Relaxed structures: P63/m Si3N4(0001) on Pnma YCuS2(001)

2 cells of Si3N4(0001) on 2 of YCuS2(001), with [11-20] along [010]; the film is strained by +3.5% and +1.8% in the plane and −0.8% along its normal. The learned potential PET-MAD placed the film on the substrate, for up to three pairs of terminations. DFT then relaxed up to 6 Å on each side of the interface, with the rest of the substrate held and the rest of the film rigid, and the same atoms of each slab alone.

The interface (24 Cu, 104 N, 48 S, 78 Si and 24 Y atoms), relaxed in r2SCAN+rVV10:
278
Lattice="7.8602 0 0 0 13.3977 0 0 0 51.84" pbc="T T F"
Cu 2.939 6.168 6.545
Cu 6.869 6.168 6.545
S 2.943 3.986 6.842
S 6.873 3.986 6.842
S 0.977 7.311 6.935
S 4.907 7.311 6.935
Y 0.978 4.747 8.356
Y 4.908 4.747 8.356
Y 2.943 8.264 8.617
Y 6.873 8.264 8.617
Cu 0.983 0.521 9.684
Cu 4.913 0.521 9.684
S 0.977 9.412 9.978
S 4.907 9.412 9.978
S 0.981 2.71 10.127
S 4.911 2.71 10.127
S 2.945 6.092 10.075
S 6.875 6.092 10.075
S 2.948 12.848 10.058
S 6.878 12.848 10.058
Cu 0.977 7.266 10.869
Cu 4.907 7.266 10.869
Y 0.982 11.582 11.603
Y 4.912 11.582 11.603
Y 2.946 1.8 11.691
Y 6.876 1.8 11.691
Cu 2.948 6.092 12.415
Cu 6.878 6.092 12.415
S 2.948 10.664 13.134
S 6.878 10.664 13.134
S 0.983 0.514 13.188
S 4.913 0.514 13.188
S 0.983 7.213 13.213
S 4.913 7.213 13.213
S 2.948 3.965 13.266
S 6.878 3.965 13.266
Cu 2.948 12.78 13.992
Cu 6.878 12.78 13.992
Y 2.948 8.492 14.729
Y 6.878 8.492 14.729
Y 0.983 4.905 14.786
Y 4.913 4.905 14.786
Cu 0.983 0.618 15.524
Cu 4.913 0.618 15.524
S 0.983 9.433 16.249
S 4.913 9.433 16.249
S 2.948 6.185 16.302
S 6.878 6.185 16.302
S 2.948 12.884 16.328
S 6.878 12.884 16.328
S 0.983 2.734 16.381
S 4.913 2.734 16.381
Cu 0.983 7.317 17.106
Cu 4.913 7.317 17.106
Y 0.983 11.604 17.844
Y 4.913 11.604 17.844
Y 2.948 1.793 17.9
Y 6.878 1.793 17.9
Cu 2.948 6.081 18.638
Cu 6.878 6.081 18.638
S 0.983 0.514 19.417
S 4.913 0.514 19.417
S 0.983 7.213 19.442
S 4.913 7.213 19.442
S 2.948 10.664 19.363
S 6.878 10.664 19.363
S 2.948 3.965 19.495
S 6.878 3.965 19.495
Cu 2.944 12.793 20.187
Cu 6.861 12.785 20.214
Y 0.981 4.911 21.019
Y 4.915 4.9 21.031
Y 2.953 8.495 20.963
Y 6.88 8.488 20.952
Cu 0.932 0.566 21.723
Cu 4.933 0.597 21.764
S 0.977 9.422 22.482
S 4.929 9.427 22.497
S 2.997 12.813 22.508
S 0.872 2.705 22.59
S 2.949 6.168 22.587
S 6.879 6.173 22.583
S 6.86 12.784 22.556
S 4.924 2.725 22.669
Cu 0.987 7.226 22.97
Cu 4.912 7.226 22.982
Y 2.865 1.635 23.966
Y 6.86 1.564 24.067
Y 1.066 11.574 24.121
Y 4.94 11.468 24.259
S 1.045 0.594 25.484
S 3.03 10.293 25.607
S 4.64 0.49 25.659
S 7.02 10.89 25.753
Cu 2.776 12.625 26.211
Cu 7.13 13.029 26.345
N 4.94 2.752 27.691
N 0.97 9.414 27.753
Si 4.905 0.982 27.936
N 2.089 2.732 27.859
N 6.319 5.209 27.86
N 2.4 6.967 27.89
N 5.967 9.354 27.93
Si 2.528 10.24 27.895
N 6.413 0.33 27.978
Si 7.296 10.271 27.958
N 2.413 11.899 27.951
Si 3.453 3.545 28.146
Si 6.367 3.634 28.162
Si 1.018 7.754 28.161
Si 1.194 2.272 29.238
Si 6.332 6.19 29.246
Si 3.284 6.501 29.247
N 1.014 0.53 29.276
N 3.901 0.521 29.272
N 7.4 2.946 29.329
N 3.537 4.733 29.343
N 4.891 7.182 29.296
Si 5.087 8.926 29.256
N 3.439 9.637 29.26
N 7.442 11.427 29.281
Si 2.429 12.896 29.298
Si 7.281 13.182 29.32
N 7.781 7.208 29.351
N 4.936 2.728 30.715
N 2.019 2.775 30.75
N 0.985 9.416 30.731
Si 2.609 10.14 30.736
Si 7.388 10.443 30.746
N 6.375 0.245 30.77
Si 4.767 0.96 30.755
Si 6.559 3.462 30.801
Si 3.484 3.761 30.803
N 6.379 5.202 30.753
N 2.416 6.932 30.762
Si 0.806 7.658 30.803
N 5.921 9.469 30.758
N 2.459 11.902 30.752
N 0.994 0.503 32.196
N 3.881 0.475 32.183
Si 1.192 2.248 32.194
N 7.428 2.957 32.209
N 3.495 4.75 32.214
Si 6.332 6.17 32.195
Si 3.3 6.51 32.195
N 4.914 7.21 32.203
N 7.793 7.166 32.215
Si 5.107 8.962 32.194
N 3.477 9.662 32.186
N 7.419 11.437 32.191
Si 2.42 12.86 32.196
Si 7.237 13.186 32.208
N 6.346 0.259 33.641
Si 4.724 0.969 33.637
N 4.926 2.718 33.639
N 2.045 2.759 33.641
Si 6.546 3.426 33.638
Si 3.503 3.764 33.641
N 6.351 5.177 33.637
N 2.416 6.958 33.641
Si 0.794 7.668 33.637
N 0.996 9.417 33.639
N 5.975 9.458 33.641
Si 2.616 10.125 33.638
Si 7.433 10.463 33.641
N 2.421 11.876 33.637
N 0.985 0.505 35.078
N 3.869 0.461 35.076
Si 1.189 2.254 35.08
N 7.426 2.966 35.077
N 3.486 4.748 35.08
Si 6.338 6.161 35.077
Si 3.295 6.5 35.08
N 4.915 7.204 35.078
N 7.8 7.16 35.076
Si 5.119 8.953 35.08
N 3.496 9.665 35.077
N 7.417 11.447 35.08
Si 2.408 12.86 35.077
Si 7.225 13.199 35.08
N 6.346 0.259 36.519
Si 4.724 0.969 36.516
N 4.926 2.718 36.518
N 2.045 2.759 36.52
Si 6.546 3.426 36.517
Si 3.503 3.764 36.52
N 6.351 5.177 36.516
N 2.416 6.958 36.519
Si 0.794 7.668 36.516
N 0.996 9.417 36.518
N 5.975 9.458 36.52
Si 2.616 10.125 36.517
Si 7.433 10.463 36.52
N 2.421 11.876 36.516
N 0.985 0.505 37.957
N 3.869 0.461 37.955
Si 1.189 2.254 37.959
N 7.426 2.966 37.956
N 3.486 4.748 37.959
Si 6.338 6.161 37.955
Si 3.295 6.5 37.959
N 4.915 7.204 37.957
N 7.8 7.16 37.955
Si 5.119 8.953 37.959
N 3.496 9.665 37.956
N 7.417 11.447 37.959
Si 2.408 12.86 37.955
Si 7.225 13.199 37.959
N 6.346 0.259 39.398
Si 4.724 0.969 39.394
N 4.926 2.718 39.396
N 2.045 2.759 39.398
Si 6.546 3.426 39.395
Si 3.503 3.764 39.398
N 6.351 5.177 39.395
N 2.416 6.958 39.398
Si 0.794 7.668 39.394
N 0.996 9.417 39.396
N 5.975 9.458 39.398
Si 2.616 10.125 39.395
Si 7.433 10.463 39.398
N 2.421 11.876 39.395
N 0.987 0.506 40.837
N 3.87 0.471 40.824
Si 1.182 2.252 40.839
N 7.415 2.957 40.826
N 3.495 4.746 40.827
Si 6.338 6.165 40.839
Si 3.302 6.501 40.838
N 4.917 7.205 40.837
N 7.8 7.17 40.824
Si 5.112 8.951 40.839
N 3.485 9.656 40.826
N 7.426 11.445 40.827
Si 2.408 12.863 40.839
Si 7.231 13.2 40.838
Si 4.751 0.947 42.236
Si 6.549 3.456 42.24
Si 3.464 3.755 42.239
Si 0.821 7.646 42.236
Si 2.619 10.155 42.24
Si 7.394 10.454 42.239
N 6.359 0.225 42.278
N 4.922 2.719 42.312
N 1.998 2.773 42.283
N 6.385 5.205 42.284
N 2.429 6.924 42.278
N 0.991 9.418 42.312
N 5.928 9.472 42.283
N 2.455 11.903 42.284
N 3.854 0.534 43.702
N 7.365 2.909 43.706
N 3.553 4.729 43.703
N 7.784 7.233 43.702
N 3.435 9.608 43.706
N 7.484 11.428 43.703
N 0.986 0.503 43.76
Si 1.171 2.243 43.8
Si 6.338 6.175 43.8
Si 3.31 6.497 43.796
N 4.916 7.202 43.76
Si 5.101 8.942 43.8
Si 2.408 12.874 43.8
Si 7.24 13.195 43.796
Si 4.977 1.029 44.889
Si 3.411 3.518 44.894
Si 6.363 3.613 44.898
Si 1.047 7.728 44.889
Si 7.341 10.216 44.894
Si 2.433 10.312 44.898
N 6.371 0.286 45.148
N 2.441 6.985 45.148
N 2.05 2.716 45.154
N 6.326 5.191 45.162
N 5.981 9.415 45.154
N 2.396 11.89 45.162
N 4.913 2.721 45.336
N 0.983 9.42 45.336

The strained slab of P63/m Si3N4(0001) alone (104 N and 78 Si atoms), relaxed in r2SCAN+rVV10:
182
Lattice="7.8602 0 0 0 13.3977 0 0 0 30.72" pbc="T T F"
N 4.917 2.734 6.516
N 0.987 9.433 6.516
N 6.373 0.311 6.732
N 2.063 2.739 6.723
N 6.326 5.195 6.712
N 2.442 7.01 6.732
N 5.993 9.438 6.723
N 2.396 11.894 6.712
Si 4.965 1.041 6.96
Si 3.427 3.547 6.957
Si 6.373 3.612 6.954
Si 1.035 7.74 6.96
Si 7.357 10.246 6.957
Si 2.443 10.311 6.954
N 0.994 0.518 8.111
Si 1.182 2.261 8.076
Si 6.345 6.184 8.073
Si 3.315 6.511 8.081
N 4.924 7.217 8.111
Si 5.112 8.96 8.075
Si 2.415 12.882 8.073
Si 7.245 13.209 8.081
N 3.865 0.535 8.165
N 7.38 2.934 8.162
N 3.546 4.743 8.168
N 7.795 7.234 8.165
N 3.45 9.633 8.162
N 7.476 11.442 8.168
N 6.365 0.243 9.597
Si 4.756 0.963 9.63
N 4.929 2.732 9.564
N 2.008 2.786 9.594
Si 6.555 3.466 9.629
Si 3.474 3.767 9.631
N 6.391 5.215 9.589
N 2.435 6.941 9.597
Si 0.826 7.661 9.63
N 0.999 9.431 9.564
N 5.938 9.485 9.594
Si 2.625 10.165 9.629
Si 7.404 10.466 9.631
N 2.461 11.914 9.59
N 0.993 0.518 11.041
N 3.876 0.482 11.047
Si 1.191 2.264 11.035
N 7.424 2.969 11.049
Si 6.344 6.175 11.031
Si 3.307 6.513 11.036
N 4.923 7.217 11.041
N 7.806 7.181 11.047
Si 5.121 8.963 11.035
N 3.493 9.668 11.048
Si 2.414 12.874 11.031
Si 7.237 13.211 11.036
N 3.498 4.757 11.051
N 7.428 11.456 11.05
N 6.351 0.271 12.484
Si 4.729 0.981 12.48
N 4.931 2.73 12.483
N 2.05 2.771 12.485
Si 6.551 3.438 12.482
Si 3.508 3.776 12.485
N 6.356 5.189 12.481
N 2.421 6.97 12.484
Si 0.799 7.68 12.48
N 1.001 9.429 12.483
N 5.98 9.47 12.485
Si 2.621 10.137 12.482
Si 7.439 10.475 12.485
N 2.426 11.888 12.481
N 0.99 0.517 13.922
N 3.875 0.473 13.92
Si 1.194 2.266 13.924
N 7.431 2.978 13.921
N 3.491 4.76 13.924
Si 6.343 6.173 13.92
Si 3.3 6.512 13.924
N 4.92 7.216 13.922
N 7.805 7.172 13.92
Si 5.124 8.964 13.924
N 3.501 9.677 13.921
N 7.422 11.459 13.924
Si 2.413 12.871 13.92
Si 7.23 13.211 13.924
N 6.351 0.271 15.363
Si 4.729 0.981 15.359
N 4.931 2.73 15.361
N 2.05 2.771 15.363
Si 6.551 3.438 15.36
Si 3.508 3.776 15.363
N 6.356 5.189 15.36
N 2.421 6.97 15.363
Si 0.799 7.68 15.359
N 1.001 9.429 15.361
N 5.98 9.47 15.363
Si 2.621 10.137 15.36
Si 7.439 10.475 15.363
N 2.426 11.888 15.36
N 0.99 0.517 16.801
N 3.875 0.473 16.799
Si 1.194 2.266 16.802
N 7.431 2.978 16.799
N 3.491 4.76 16.803
Si 6.343 6.173 16.799
Si 3.3 6.512 16.802
N 4.92 7.216 16.801
N 7.805 7.172 16.799
Si 5.124 8.964 16.802
N 3.501 9.677 16.799
N 7.422 11.459 16.803
Si 2.413 12.871 16.799
Si 7.23 13.211 16.802
N 6.351 0.271 18.241
Si 4.729 0.981 18.238
N 4.931 2.73 18.24
N 2.05 2.771 18.242
Si 6.551 3.438 18.239
Si 3.508 3.776 18.242
N 6.356 5.189 18.238
N 2.421 6.97 18.241
Si 0.799 7.68 18.238
N 1.001 9.429 18.24
N 5.98 9.47 18.242
Si 2.621 10.137 18.239
Si 7.439 10.475 18.242
N 2.426 11.888 18.238
N 0.992 0.518 19.681
N 3.875 0.483 19.668
Si 1.188 2.264 19.683
N 7.42 2.969 19.669
N 3.501 4.758 19.67
Si 6.343 6.177 19.683
Si 3.307 6.513 19.682
N 4.922 7.217 19.681
N 7.805 7.181 19.668
Si 5.118 8.963 19.683
N 3.49 9.668 19.669
N 7.431 11.457 19.67
Si 2.413 12.875 19.683
Si 7.237 13.212 19.682
N 6.364 0.237 21.122
Si 4.756 0.959 21.079
N 2.003 2.785 21.127
Si 6.554 3.468 21.083
Si 3.469 3.767 21.083
N 6.391 5.217 21.127
N 2.434 6.936 21.122
Si 0.826 7.658 21.079
N 5.933 9.484 21.127
Si 2.624 10.167 21.083
Si 7.399 10.466 21.083
N 2.46 11.915 21.127
N 4.927 2.731 21.156
N 0.997 9.43 21.156
N 3.859 0.546 22.546
N 3.558 4.741 22.547
N 7.789 7.245 22.546
N 7.489 11.44 22.547
N 0.991 0.515 22.604
Si 1.176 2.255 22.644
N 7.37 2.921 22.55
Si 6.343 6.187 22.644
Si 3.315 6.509 22.64
N 4.921 7.214 22.604
Si 5.106 8.954 22.644
N 3.44 9.62 22.55
Si 2.413 12.886 22.644
Si 7.245 13.207 22.64
Si 4.982 1.041 23.732
Si 3.416 3.53 23.738
Si 6.368 3.625 23.742
Si 1.052 7.74 23.732
Si 7.346 10.229 23.738
Si 2.438 10.324 23.742
N 6.376 0.298 23.992
N 2.056 2.728 23.997
N 6.331 5.203 24.006
N 2.446 6.997 23.992
N 5.986 9.427 23.997
N 2.401 11.902 24.006
N 4.918 2.733 24.18
N 0.988 9.432 24.18
